Relaxed point defects in La3Zn3SbAs2O3 (C2/m)

Each is one defect in a periodic cell, named by the atoms that it adds and removes. Nearby atoms may have rearranged, and its site needn't be the most stable one. Unless it was free, the lattice is the bulk crystal's, which may come from another functional.

As in place of one La atom (As13La17O18Sb6Zn18, charge -6), loosely relaxed in r2SCAN:
72
Lattice="0 -12.4676 0 10.8067 -6.2338 0.0354 1.2373 -6.2338 10.8737" pbc="T T T"
As 1.343 -7.91 0.421
O 0.272 -4.56 0.379
O 0.722 -11.353 0.634
O 5.469 -8.254 0.821
O 8.353 -14.481 0.94
O 4.827 -4.068 0.931
O 4.913 -12.53 0.969
O 8.305 -10.321 1.007
O 8.442 -6.259 0.985
O 1.316 -2.029 0.992
La 9.699 -16.536 1.502
La 6.033 -14.548 1.514
La 2.489 -12.468 1.467
La 9.677 -12.421 1.454
La 5.976 -10.363 1.525
La 9.704 -8.421 1.511
La 6.111 -6.177 1.505
La 2.334 -4.115 1.463
Sb 3.557 -6.371 3.567
As 7.195 -16.577 3.718
As 3.598 -14.599 3.716
As 3.592 -10.412 3.737
As 7.222 -8.321 3.733
Sb 10.84 -18.697 3.825
As 10.733 -14.534 3.782
Sb 7.218 -12.456 3.85
As 10.815 -10.359 3.825
Zn 8.276 -18.676 4.436
Zn 1.264 -10.213 4.443
Zn 1.091 -6.263 4.394
Zn 4.808 -16.678 4.48
Zn 4.647 -12.487 4.508
Zn 4.867 -8.451 4.511
Zn 1.294 -14.625 4.633
Zn 8.475 -10.27 4.619
Zn 8.458 -14.638 4.654
Zn 7.192 -16.484 6.349
Zn 3.606 -14.665 6.343
Zn 3.579 -10.317 6.344
Zn 7.191 -8.399 6.343
Zn 3.789 -6.269 6.316
Zn 10.674 -14.566 6.36
Zn 10.833 -10.255 6.442
Zn 10.999 -18.693 6.513
Zn 7.34 -12.444 6.596
As 4.856 -16.637 7.084
As 1.199 -10.28 7.129
As 4.869 -8.336 7.149
Sb 8.432 -18.677 7.151
As 8.483 -10.349 7.225
Sb 1.274 -6.216 7.172
As 1.315 -14.542 7.272
Sb 4.792 -12.518 7.31
As 8.382 -14.538 7.359
La 9.666 -20.76 9.441
La 2.194 -12.094 9.37
La 6.12 -10.305 9.426
La 5.985 -18.552 9.458
La 9.675 -16.549 9.479
La 9.65 -12.413 9.5
La 2.46 -8.366 9.455
La 2.604 -16.647 9.565
La 5.939 -14.759 9.612
O 3.774 -19.07 9.94
O 10.564 -18.655 9.934
O 10.606 -22.818 10.039
O 7.27 -20.764 10.021
O 7.429 -16.684 9.989
O 7.354 -12.227 10.04
O 3.828 -10.28 9.966
O 10.863 -14.478 10.067
O 4.757 -16.559 10.348

As in place of one Zn atom (As13La18O18Sb6Zn17, charge +1), loosely relaxed in r2SCAN:
72
Lattice="0 -12.4676 0 10.8067 -6.2338 0.0354 1.2373 -6.2338 10.8737" pbc="T T T"
O 8.406 -14.543 0.897
O 4.797 -12.47 0.926
O 1.223 -10.386 0.873
O 8.399 -10.394 0.902
O 4.803 -8.323 0.879
O 1.184 -6.236 0.865
O 8.402 -6.235 0.916
O 4.8 -4.146 0.88
O 1.224 -2.081 0.872
La 9.596 -16.614 1.518
La 6.006 -14.583 1.49
La 2.402 -12.466 1.456
La 9.619 -12.466 1.475
La 5.999 -10.36 1.495
La 2.377 -8.306 1.462
La 9.595 -8.324 1.521
La 6.008 -6.236 1.487
La 2.375 -4.159 1.461
As 7.174 -16.61 3.683
As 3.571 -14.69 3.708
As 10.757 -14.55 3.7
As 10.757 -10.37 3.699
As 3.55 -10.227 3.716
As 7.172 -8.317 3.682
Sb 10.823 -18.689 3.778
Sb 7.244 -12.472 3.794
Sb 3.578 -6.224 3.758
Zn 8.259 -18.701 4.399
As 4.616 -12.472 4.41
Zn 1.028 -6.231 4.395
Zn 4.892 -16.589 4.594
Zn 1.223 -14.659 4.558
Zn 8.467 -14.711 4.593
Zn 1.221 -10.259 4.56
Zn 8.458 -10.229 4.591
Zn 4.884 -8.346 4.588
Zn 7.199 -16.523 6.363
Zn 3.576 -14.728 6.403
Zn 10.796 -14.641 6.367
Zn 10.796 -10.296 6.368
Zn 3.568 -10.209 6.399
Zn 7.198 -8.416 6.359
Zn 11.007 -18.701 6.511
Zn 7.435 -12.473 6.532
Zn 3.799 -6.238 6.484
Sb 8.453 -18.708 7.132
Sb 4.848 -12.471 7.125
Sb 1.248 -6.239 7.118
As 4.889 -16.63 7.227
As 1.258 -14.58 7.194
As 8.481 -14.577 7.222
As 1.253 -10.363 7.202
As 8.479 -10.371 7.221
As 4.891 -8.317 7.228
La 9.653 -20.79 9.406
La 6.039 -18.697 9.42
La 2.447 -16.607 9.381
La 9.654 -16.602 9.409
La 6.05 -14.554 9.394
La 2.417 -12.46 9.365
La 9.637 -12.46 9.429
La 6.054 -10.368 9.398
La 2.444 -8.318 9.377
O 10.84 -22.844 10.035
O 7.24 -20.786 10.018
O 3.645 -18.697 9.992
O 10.856 -18.698 10.003
O 7.237 -16.609 10.022
O 3.632 -14.535 9.981
O 10.838 -14.547 10.039
O 7.246 -12.463 9.998
O 3.628 -10.391 9.981

Sb in place of one O atom (As12La18O17Sb7Zn18, charge -1), loosely relaxed in r2SCAN:
72
Lattice="0 -12.4676 0 10.8067 -6.2338 0.0354 1.2373 -6.2338 10.8737" pbc="T T T"
Sb 5.276 -12.395 0.488
O 1.166 -10.422 0.871
O 1.211 -6.242 0.901
O 1.181 -2.069 0.874
O 8.612 -14.62 1.001
O 8.653 -10.337 1.015
O 4.668 -8.136 0.982
O 8.372 -6.244 0.957
O 4.685 -4.316 0.979
La 2.309 -12.469 1.414
La 9.629 -12.483 1.533
La 2.356 -8.341 1.486
La 5.98 -6.231 1.535
La 2.355 -4.152 1.487
La 9.641 -16.66 1.555
La 6.228 -14.957 1.61
La 6.286 -9.912 1.631
La 9.662 -8.285 1.555
As 3.592 -14.557 3.603
As 3.589 -10.37 3.619
As 10.785 -14.575 3.719
Sb 7.199 -12.448 3.717
As 10.78 -10.356 3.724
Sb 3.566 -6.232 3.723
As 7.247 -16.658 3.833
Sb 10.877 -18.692 3.855
As 7.257 -8.226 3.869
Zn 4.67 -12.466 4.263
Zn 1.007 -6.232 4.403
Zn 4.846 -16.512 4.45
Zn 1.295 -14.688 4.525
Zn 1.299 -10.245 4.535
Zn 4.85 -8.424 4.454
Zn 8.375 -18.67 4.604
Zn 8.463 -14.594 4.609
Zn 8.46 -10.316 4.62
Zn 3.504 -14.536 6.218
Zn 3.503 -10.43 6.224
Zn 10.739 -14.712 6.342
Zn 10.731 -10.251 6.347
Zn 3.528 -6.254 6.306
Zn 7.122 -16.499 6.445
Zn 7.39 -12.473 6.405
Zn 7.135 -8.436 6.455
Zn 10.907 -18.717 6.58
As 4.7 -16.523 7.062
Sb 4.836 -12.489 7.097
As 4.705 -8.456 7.062
Sb 1.082 -6.25 7.125
As 1.219 -14.565 7.183
As 8.437 -14.574 7.2
As 1.216 -10.405 7.194
As 8.433 -10.383 7.212
Sb 8.371 -18.7 7.315
La 5.51 -18.72 8.631
La 2.359 -16.584 9.358
La 6.047 -14.492 9.444
La 2.404 -12.472 9.4
La 6.033 -10.444 9.428
La 2.369 -8.36 9.352
La 9.673 -20.847 9.482
La 9.689 -16.554 9.498
La 9.549 -12.491 9.478
O 3.419 -18.713 9.853
O 10.859 -22.925 10.041
O 10.884 -18.709 10.05
O 3.558 -14.555 10
O 10.888 -14.485 10.042
O 7.177 -12.451 10.014
O 3.564 -10.396 10.001
O 7.72 -21.673 10.25
O 7.85 -15.522 10.321

Sb in place of one O atom (As12La18O17Sb7Zn18, charge -2, atomic moments summing to 0.4 μB), loosely relaxed in r2SCAN:
72
Lattice="0 -12.4676 0 10.8067 -6.2338 0.0354 1.2373 -6.2338 10.8737" pbc="T T T"
Sb 5.34 -11.993 0.424
O 8.493 -14.629 0.949
O 1.157 -10.439 0.871
O 1.175 -6.289 0.917
O 1.181 -2.099 0.895
O 8.72 -10.356 1.03
O 4.658 -8.101 1
O 8.39 -6.229 0.958
O 4.722 -4.276 0.957
La 2.365 -12.482 1.377
La 9.608 -16.645 1.517
La 6.078 -14.785 1.48
La 9.604 -12.508 1.527
La 2.359 -8.364 1.497
La 9.706 -8.274 1.531
La 5.982 -6.169 1.51
La 2.364 -4.153 1.471
La 6.402 -9.706 1.708
As 3.581 -14.531 3.606
As 3.587 -10.364 3.614
As 7.202 -16.55 3.732
As 10.763 -14.551 3.723
Sb 7.171 -12.379 3.714
As 10.774 -10.341 3.721
Sb 3.562 -6.206 3.726
Sb 10.889 -18.655 3.821
As 7.301 -8.111 3.968
Zn 4.655 -12.451 4.325
Zn 1.003 -6.214 4.417
Zn 4.838 -16.493 4.466
Zn 1.283 -14.673 4.524
Zn 1.301 -10.214 4.536
Zn 4.854 -8.408 4.465
Zn 8.389 -18.508 4.584
Zn 8.432 -14.549 4.589
Zn 8.467 -10.265 4.634
Zn 3.465 -10.56 6.221
Zn 3.527 -14.692 6.255
Zn 3.556 -6.373 6.333
Zn 7.085 -16.577 6.394
Zn 10.724 -14.766 6.358
Zn 7.374 -12.535 6.416
Zn 10.74 -10.327 6.354
Zn 10.931 -18.779 6.548
Zn 7.169 -8.496 6.488
As 4.697 -8.6 6.99
As 4.726 -16.687 7.11
Sb 4.828 -12.617 7.123
Sb 1.088 -6.322 7.141
As 8.405 -14.664 7.185
As 1.227 -14.633 7.173
As 1.193 -10.464 7.215
As 8.446 -10.471 7.233
Sb 8.393 -18.715 7.291
La 5.572 -18.982 8.726
La 9.637 -20.876 9.439
La 2.37 -16.627 9.366
La 2.383 -12.537 9.413
La 5.961 -10.412 9.383
La 2.446 -8.411 9.355
La 9.671 -16.556 9.544
La 6.102 -14.535 9.517
La 9.509 -12.646 9.493
O 3.399 -18.708 9.867
O 10.827 -22.925 10.032
O 10.852 -18.737 10.046
O 3.581 -14.587 10.016
O 10.969 -14.528 10.029
O 7.146 -12.39 10.005
O 3.52 -10.519 9.998
O 7.497 -21.337 10.076
O 8.159 -15.021 10.495

Sb in place of one La atom (As12La17O18Sb7Zn18, charge -2), loosely relaxed in r2SCAN:
72
Lattice="0 -12.4676 0 10.8067 -6.2338 0.0354 1.2373 -6.2338 10.8737" pbc="T T T"
O 0.901 -10.031 0.794
O 0.893 -2.587 0.795
O 8.381 -14.535 0.917
O 4.938 -12.535 0.89
O 8.39 -10.417 0.914
O 4.868 -8.247 0.9
O 1.192 -6.245 0.899
O 8.359 -6.232 0.93
O 4.827 -4.168 0.901
Sb 2.902 -11.833 1.151
La 9.543 -16.606 1.528
La 5.971 -14.6 1.523
La 9.619 -12.476 1.51
La 5.957 -10.338 1.498
La 2.413 -8.383 1.486
La 9.562 -8.367 1.531
La 6.017 -6.223 1.515
La 2.361 -4.172 1.517
Sb 10.893 -18.702 3.694
As 7.166 -16.621 3.743
As 3.571 -14.603 3.711
As 10.757 -14.561 3.748
As 7.17 -8.318 3.72
Sb 7.164 -12.46 3.764
As 3.569 -10.351 3.76
As 10.749 -10.389 3.774
Sb 3.591 -6.245 3.796
Zn 8.365 -18.708 4.38
Zn 4.593 -12.497 4.372
Zn 1.031 -6.248 4.435
Zn 1.255 -14.661 4.481
Zn 1.231 -10.288 4.525
Zn 4.839 -16.519 4.568
Zn 8.431 -14.648 4.562
Zn 8.425 -10.29 4.576
Zn 4.866 -8.413 4.581
Zn 3.592 -14.689 6.311
Zn 11.013 -18.717 6.433
Zn 7.187 -16.533 6.366
Zn 10.802 -14.655 6.376
Zn 3.589 -10.29 6.389
Zn 10.806 -10.291 6.39
Zn 7.188 -8.426 6.364
Zn 7.393 -12.477 6.487
Zn 3.796 -6.243 6.519
Sb 8.462 -18.718 7.143
Sb 4.844 -12.496 7.13
As 1.279 -14.576 7.22
As 8.469 -14.578 7.217
As 1.261 -10.385 7.219
As 8.469 -10.383 7.219
As 4.874 -8.337 7.243
Sb 1.252 -6.247 7.182
As 4.875 -16.624 7.27
La 9.64 -20.804 9.412
La 6.05 -18.673 9.369
La 9.664 -16.6 9.415
La 2.447 -16.537 9.406
La 6.043 -14.569 9.411
La 2.426 -12.457 9.393
La 9.603 -12.465 9.428
La 6.05 -10.381 9.401
La 2.424 -8.373 9.469
O 10.721 -22.866 10.005
O 7.255 -20.801 10.017
O 3.651 -18.793 9.987
O 10.84 -18.708 10.033
O 7.295 -16.618 10.002
O 3.658 -14.469 9.979
O 10.738 -14.524 10.01
O 7.228 -12.459 10.003
O 3.708 -10.44 9.989

Sb in place of one La atom (As12La17O18Sb7Zn18, charge -4), loosely relaxed in r2SCAN:
72
Lattice="0 -12.4676 0 10.8067 -6.2338 0.0354 1.2373 -6.2338 10.8737" pbc="T T T"
O 0.449 -9.078 0.51
O 0.507 -3.314 0.556
O 5.281 -12.468 0.842
O 8.353 -14.478 0.944
O 8.364 -10.459 0.947
O 4.852 -8.307 0.919
O 1.343 -6.235 0.948
O 4.858 -4.173 0.925
O 8.303 -6.245 0.967
Sb 1.596 -12.436 1.13
La 9.59 -16.564 1.502
La 5.993 -14.541 1.518
La 9.708 -12.49 1.479
La 6 -10.406 1.518
La 9.584 -8.377 1.51
La 2.371 -8.347 1.508
La 6.009 -6.246 1.522
La 2.39 -4.142 1.516
As 7.193 -16.607 3.723
As 3.607 -14.6 3.739
As 3.6 -10.344 3.746
As 7.181 -8.326 3.729
Sb 10.924 -18.693 3.775
As 10.793 -14.564 3.81
Sb 7.248 -12.461 3.804
As 10.783 -10.366 3.809
Sb 3.603 -6.24 3.825
Zn 4.635 -12.473 4.323
Zn 8.317 -18.707 4.356
Zn 1.056 -6.229 4.489
Zn 4.871 -16.519 4.602
Zn 1.311 -14.665 4.566
Zn 8.463 -14.664 4.607
Zn 1.31 -10.269 4.592
Zn 8.46 -10.268 4.614
Zn 4.862 -8.431 4.612
Zn 3.651 -14.682 6.336
Zn 3.656 -10.252 6.346
Zn 7.204 -16.516 6.374
Zn 10.833 -14.643 6.407
Zn 10.823 -10.284 6.404
Zn 7.197 -8.432 6.382
Zn 7.427 -12.474 6.505
Zn 11.075 -18.692 6.589
Zn 3.825 -6.237 6.597
Sb 8.49 -18.71 7.11
Sb 4.871 -12.475 7.12
As 8.507 -14.584 7.231
As 8.498 -10.372 7.236
Sb 1.272 -6.234 7.218
As 4.911 -16.615 7.268
As 1.324 -14.572 7.257
As 1.332 -10.357 7.27
As 4.91 -8.326 7.286
La 6.098 -14.553 9.409
La 6.098 -10.38 9.413
La 9.673 -20.797 9.462
La 6.024 -18.695 9.5
La 2.415 -16.556 9.527
La 9.675 -16.6 9.47
La 2.517 -12.463 9.469
La 9.601 -12.464 9.463
La 2.407 -8.351 9.547
O 3.711 -18.682 9.686
O 10.604 -22.884 9.989
O 7.283 -20.841 9.998
O 10.911 -18.694 10.033
O 7.286 -16.557 10
O 3.826 -14.519 9.972
O 10.638 -14.516 9.989
O 7.229 -12.472 10.019
O 3.826 -10.431 9.977

Sb in place of one La atom (As12La17O18Sb7Zn18, charge -6), loosely relaxed in r2SCAN:
72
Lattice="0 -12.4676 0 10.8067 -6.2338 0.0354 1.2373 -6.2338 10.8737" pbc="T T T"
O 6.789 -12.474 0.231
Sb 3.221 -12.495 0.818
O 0.757 -9.682 0.771
O 0.742 -2.799 0.785
O 4.855 -8.281 0.934
O 4.859 -4.203 0.935
O 8.444 -14.615 1
O 8.431 -10.323 0.999
O 1.199 -6.234 0.984
O 8.32 -6.235 0.991
La 6.046 -14.532 1.428
La 6.038 -10.423 1.414
La 9.564 -16.63 1.544
La 9.454 -12.469 1.51
La 2.382 -8.311 1.524
La 6.002 -6.242 1.519
La 2.388 -4.154 1.528
La 9.551 -8.315 1.553
Zn 4.242 -12.458 3.373
Sb 11.073 -18.695 3.631
As 7.174 -16.636 3.762
As 3.591 -14.718 3.838
As 10.684 -14.552 3.756
Sb 6.999 -12.462 3.806
As 10.693 -10.375 3.766
As 3.576 -10.197 3.842
As 7.168 -8.302 3.757
Sb 3.6 -6.224 3.834
Zn 8.491 -18.71 4.287
Zn 1.006 -6.235 4.382
Zn 1.261 -14.704 4.55
Zn 8.362 -14.623 4.588
Zn 8.371 -10.313 4.592
Zn 1.247 -10.226 4.562
Zn 4.892 -16.578 4.725
Zn 4.889 -8.346 4.723
Zn 11.171 -18.695 6.39
Zn 7.178 -16.531 6.438
Zn 3.652 -14.683 6.387
Zn 10.763 -14.689 6.368
Zn 3.651 -10.264 6.385
Zn 10.772 -10.251 6.381
Zn 7.193 -8.414 6.428
Zn 7.304 -12.47 6.483
Zn 3.819 -6.239 6.607
Sb 8.601 -18.706 7.003
Sb 1.231 -6.247 7.025
As 8.451 -14.553 7.201
Sb 4.807 -12.476 7.161
As 8.454 -10.399 7.206
As 1.302 -14.588 7.266
As 1.299 -10.346 7.267
As 4.881 -16.662 7.412
As 4.9 -8.291 7.385
La 6.514 -18.712 9.358
La 6.032 -14.49 9.427
La 6.034 -10.442 9.429
La 9.635 -20.734 9.472
La 9.635 -16.658 9.467
La 2.484 -12.457 9.484
La 9.802 -12.463 9.485
La 2.279 -16.703 9.56
La 2.278 -8.217 9.583
O 7.324 -21.022 9.938
O 7.324 -16.387 9.934
O 10.591 -22.744 9.99
O 10.595 -14.65 9.995
O 7.262 -12.469 10.04
O 3.733 -10.508 10.048
O 10.915 -18.694 10.064
O 3.734 -14.403 10.05
O 1.393 -6.224 10.24

Sb in place of one Zn atom (As12La18O18Sb7Zn17, charge +3), loosely relaxed in r2SCAN:
72
Lattice="0 -12.4676 0 10.8067 -6.2338 0.0354 1.2373 -6.2338 10.8737" pbc="T T T"
O 1.231 -10.416 0.85
O 1.206 -2.098 0.833
O 8.398 -14.554 0.883
O 4.797 -12.443 0.883
O 8.397 -10.363 0.892
O 1.215 -6.238 0.868
O 8.404 -6.25 0.904
O 4.81 -4.173 0.867
O 4.812 -8.315 0.954
La 2.412 -12.518 1.404
La 2.384 -4.141 1.41
La 9.599 -16.617 1.505
La 5.993 -14.556 1.484
La 9.606 -12.472 1.502
La 6.012 -10.389 1.467
La 2.348 -8.339 1.457
La 9.632 -8.336 1.469
La 6.037 -6.199 1.477
As 7.172 -16.548 3.662
As 3.548 -14.634 3.661
As 10.724 -14.566 3.679
As 3.401 -10.504 3.736
As 10.795 -10.372 3.694
Sb 10.828 -18.719 3.782
Sb 7.17 -12.423 3.753
As 7.357 -8.267 3.753
Sb 3.541 -6.148 3.79
Zn 4.654 -12.581 4.424
Zn 0.925 -6.27 4.423
Zn 8.273 -18.535 4.49
Sb 4.866 -8.476 4.466
Zn 4.93 -16.457 4.621
Zn 1.255 -14.678 4.562
Zn 8.417 -14.598 4.565
Zn 8.508 -10.351 4.624
Zn 1.088 -10.237 4.651
Zn 7.205 -16.489 6.35
Zn 3.578 -14.646 6.333
Zn 10.747 -14.624 6.37
Zn 10.821 -10.264 6.368
Zn 11.023 -18.741 6.522
Zn 7.415 -12.472 6.486
Zn 3.486 -10.417 6.53
Zn 7.364 -8.42 6.512
Zn 3.754 -6.118 6.596
Sb 4.872 -12.497 7.133
As 4.889 -8.334 7.068
Sb 1.226 -6.238 7.11
Sb 8.479 -18.667 7.161
As 4.904 -16.56 7.226
As 1.288 -14.578 7.21
As 8.46 -14.561 7.225
As 1.191 -10.371 7.225
As 8.518 -10.411 7.246
La 2.413 -8.328 9.338
La 9.665 -20.791 9.406
La 6.063 -18.663 9.396
La 2.444 -16.605 9.361
La 9.654 -16.599 9.405
La 6.049 -14.539 9.42
La 2.419 -12.48 9.37
La 9.644 -12.46 9.409
La 6.075 -10.397 9.385
O 3.669 -18.749 9.933
O 3.649 -10.363 9.946
O 10.849 -22.852 10.031
O 7.2 -20.773 9.985
O 10.849 -18.693 10.022
O 7.226 -16.608 10.021
O 3.635 -14.551 10.008
O 10.865 -14.545 10.01
O 7.247 -12.458 10.01

Sb in place of one Zn atom (As12La18O18Sb7Zn17, charge +1), relaxed in r2SCAN:
72
Lattice="0 -12.4676 0 10.8067 -6.2338 0.0354 1.2373 -6.2338 10.8737" pbc="T T T"
O 1.145 -10.369 0.828
O 1.192 -2.125 0.845
O 8.437 -14.541 0.902
O 4.811 -12.494 0.872
O 8.423 -10.388 0.872
O 4.81 -8.297 0.867
O 1.195 -6.246 0.874
O 8.396 -6.244 0.896
O 4.789 -4.168 0.891
La 2.376 -12.511 1.413
La 9.588 -16.613 1.506
La 6.005 -14.568 1.51
La 9.616 -12.474 1.503
La 6.002 -10.385 1.465
La 2.367 -8.355 1.45
La 9.599 -8.342 1.482
La 6.023 -6.24 1.486
La 2.371 -4.165 1.454
As 3.435 -10.553 3.387
As 7.26 -8.323 3.636
As 7.168 -16.599 3.68
As 3.559 -14.63 3.658
As 10.763 -14.591 3.684
As 10.771 -10.384 3.698
Sb 10.796 -18.721 3.763
Sb 7.184 -12.455 3.753
Sb 3.569 -6.234 3.806
Zn 4.621 -12.514 4.345
Zn 8.25 -18.66 4.439
Zn 0.968 -6.27 4.402
Zn 1.249 -14.672 4.509
Zn 8.443 -14.648 4.544
Zn 1.246 -10.294 4.542
Zn 4.899 -16.508 4.592
Zn 8.455 -10.304 4.589
Sb 4.794 -8.655 4.562
Zn 3.574 -14.636 6.304
Zn 10.795 -14.625 6.33
Zn 10.809 -10.248 6.343
Zn 7.199 -16.487 6.351
Zn 11.046 -18.712 6.481
Zn 7.427 -12.464 6.48
Zn 3.798 -6.179 6.628
Zn 7.202 -8.398 6.68
Zn 3.657 -10.195 6.854
Sb 8.484 -18.665 7.127
Sb 4.865 -12.444 7.055
As 1.275 -10.348 7.147
Sb 1.23 -6.217 7.108
As 4.89 -16.551 7.214
As 1.283 -14.559 7.182
As 8.491 -14.556 7.203
As 8.495 -10.375 7.207
As 4.909 -8.217 7.588
La 9.667 -20.781 9.413
La 6.054 -18.658 9.43
La 2.423 -16.585 9.356
La 9.667 -16.589 9.392
La 6.056 -14.529 9.384
La 2.419 -12.476 9.375
La 9.627 -12.453 9.407
La 6.064 -10.361 9.425
La 2.432 -8.295 9.378
O 10.809 -22.85 10.012
O 7.306 -20.794 10.04
O 10.857 -18.688 10.003
O 3.6 -18.646 9.985
O 7.261 -16.578 10.007
O 3.638 -14.534 9.979
O 10.831 -14.537 10.013
O 7.25 -12.457 10.002
O 3.612 -10.419 9.986

Sb in place of one Zn atom (As12La18O18Sb7Zn17, charge +2, atomic moments summing to 0.6 μB), relaxed in r2SCAN:
72
Lattice="0 -12.4676 0 10.8067 -6.2338 0.0354 1.2373 -6.2338 10.8737" pbc="T T T"
O 1.205 -2.096 0.834
O 8.408 -14.55 0.891
O 4.797 -12.458 0.881
O 1.212 -10.397 0.853
O 8.402 -10.375 0.885
O 4.809 -8.317 0.927
O 1.206 -6.24 0.873
O 8.398 -6.244 0.902
O 4.804 -4.168 0.871
La 2.399 -12.503 1.422
La 2.374 -4.135 1.429
La 9.595 -16.613 1.51
La 5.995 -14.56 1.496
La 9.609 -12.472 1.505
La 6.008 -10.395 1.47
La 2.358 -8.337 1.465
La 9.623 -8.332 1.472
La 6.026 -6.211 1.48
As 7.169 -16.565 3.674
As 3.554 -14.603 3.663
As 10.745 -14.567 3.683
As 3.43 -10.517 3.665
As 10.778 -10.363 3.694
As 7.346 -8.296 3.704
Sb 10.812 -18.712 3.77
Sb 7.18 -12.439 3.76
Sb 3.528 -6.114 3.781
Zn 4.653 -12.549 4.413
Zn 0.937 -6.253 4.416
Zn 8.272 -18.585 4.457
Zn 1.253 -14.666 4.544
Sb 4.853 -8.46 4.507
Zn 4.913 -16.45 4.607
Zn 8.436 -14.62 4.563
Zn 1.142 -10.262 4.606
Zn 8.49 -10.34 4.62
Zn 3.579 -14.651 6.328
Zn 7.203 -16.5 6.353
Zn 10.772 -14.635 6.36
Zn 10.818 -10.264 6.359
Zn 11.025 -18.734 6.496
Zn 7.416 -12.474 6.492
Zn 3.536 -10.372 6.535
Zn 7.308 -8.426 6.524
Zn 3.773 -6.145 6.59
Sb 8.476 -18.68 7.146
Sb 4.868 -12.497 7.126
Sb 1.231 -6.236 7.111
As 4.899 -16.567 7.224
As 1.285 -14.575 7.201
As 8.474 -14.567 7.219
As 1.219 -10.373 7.202
As 8.513 -10.406 7.24
As 4.889 -8.324 7.252
La 2.432 -8.321 9.344
La 9.663 -20.789 9.41
La 6.048 -18.683 9.399
La 2.44 -16.601 9.366
La 9.655 -16.601 9.401
La 6.051 -14.547 9.412
La 2.42 -12.478 9.375
La 9.638 -12.461 9.41
La 6.062 -10.384 9.393
O 10.839 -22.852 10.029
O 7.234 -20.78 10.007
O 3.645 -18.712 9.953
O 10.849 -18.696 10.018
O 7.234 -16.61 10.015
O 3.635 -14.548 10.005
O 10.853 -14.544 10.008
O 7.245 -12.464 10.009
O 3.633 -10.384 9.963

La in place of one O atom (As12La19O17Sb6Zn18, charge +1, atomic moments summing to 1 μB), loosely relaxed in r2SCAN:
72
Lattice="0 -12.4676 0 10.8067 -6.2338 0.0354 1.2373 -6.2338 10.8737" pbc="T T T"
O 8.414 -14.546 0.882
O 4.812 -12.569 0.863
O 8.52 -10.461 0.859
O 1.112 -10.407 0.854
O 1.114 -6.201 0.869
O 8.489 -6.161 0.895
O 4.806 -4.07 0.872
O 1.193 -2.074 0.879
La 6.234 -10.72 1.398
La 9.592 -16.603 1.499
La 6.004 -14.556 1.48
La 9.613 -12.487 1.486
La 2.419 -12.444 1.465
La 2.002 -8.311 1.457
La 9.546 -8.318 1.503
La 6.181 -5.925 1.455
La 2.384 -4.136 1.477
La 4.836 -8.369 2.171
As 7.189 -16.568 3.714
As 3.557 -14.562 3.654
As 10.737 -14.559 3.749
As 10.755 -10.343 3.678
Sb 10.811 -18.688 3.753
Sb 7.219 -12.519 3.812
As 3.574 -10.366 3.817
As 7.154 -8.346 3.825
Sb 3.567 -6.181 3.844
Zn 8.274 -18.676 4.411
Zn 4.652 -12.511 4.382
Zn 0.98 -6.203 4.389
Zn 4.869 -16.463 4.529
Zn 1.241 -14.645 4.515
Zn 8.458 -14.672 4.631
Zn 1.219 -10.279 4.572
Zn 8.469 -10.33 4.581
Zn 4.829 -8.39 5.012
Zn 3.578 -14.661 6.294
Zn 10.805 -10.261 6.327
Zn 7.196 -16.523 6.397
Zn 10.796 -14.656 6.416
Zn 11.022 -18.725 6.472
Zn 7.405 -12.468 6.54
Zn 3.577 -10.316 6.475
Zn 7.206 -8.432 6.47
Zn 3.797 -6.227 6.591
Sb 8.464 -18.704 7.11
Sb 4.859 -12.508 7.13
Sb 1.236 -6.237 7.1
As 4.884 -16.586 7.204
As 1.285 -14.574 7.168
As 8.469 -14.572 7.249
As 1.252 -10.381 7.205
As 8.495 -10.389 7.208
As 4.866 -8.337 7.394
La 2.439 -16.602 9.341
La 9.658 -20.793 9.377
La 6.034 -18.7 9.366
La 9.686 -16.603 9.354
La 6.074 -14.551 9.425
La 2.418 -12.453 9.351
La 9.649 -12.463 9.394
La 6.053 -10.38 9.382
La 2.424 -8.311 9.416
O 7.291 -16.716 9.944
O 10.838 -22.835 9.989
O 7.276 -20.79 9.985
O 3.628 -18.684 9.997
O 10.848 -18.723 9.972
O 3.561 -14.534 9.977
O 10.835 -14.531 10.026
O 7.256 -12.399 9.953
O 3.614 -10.381 10.012
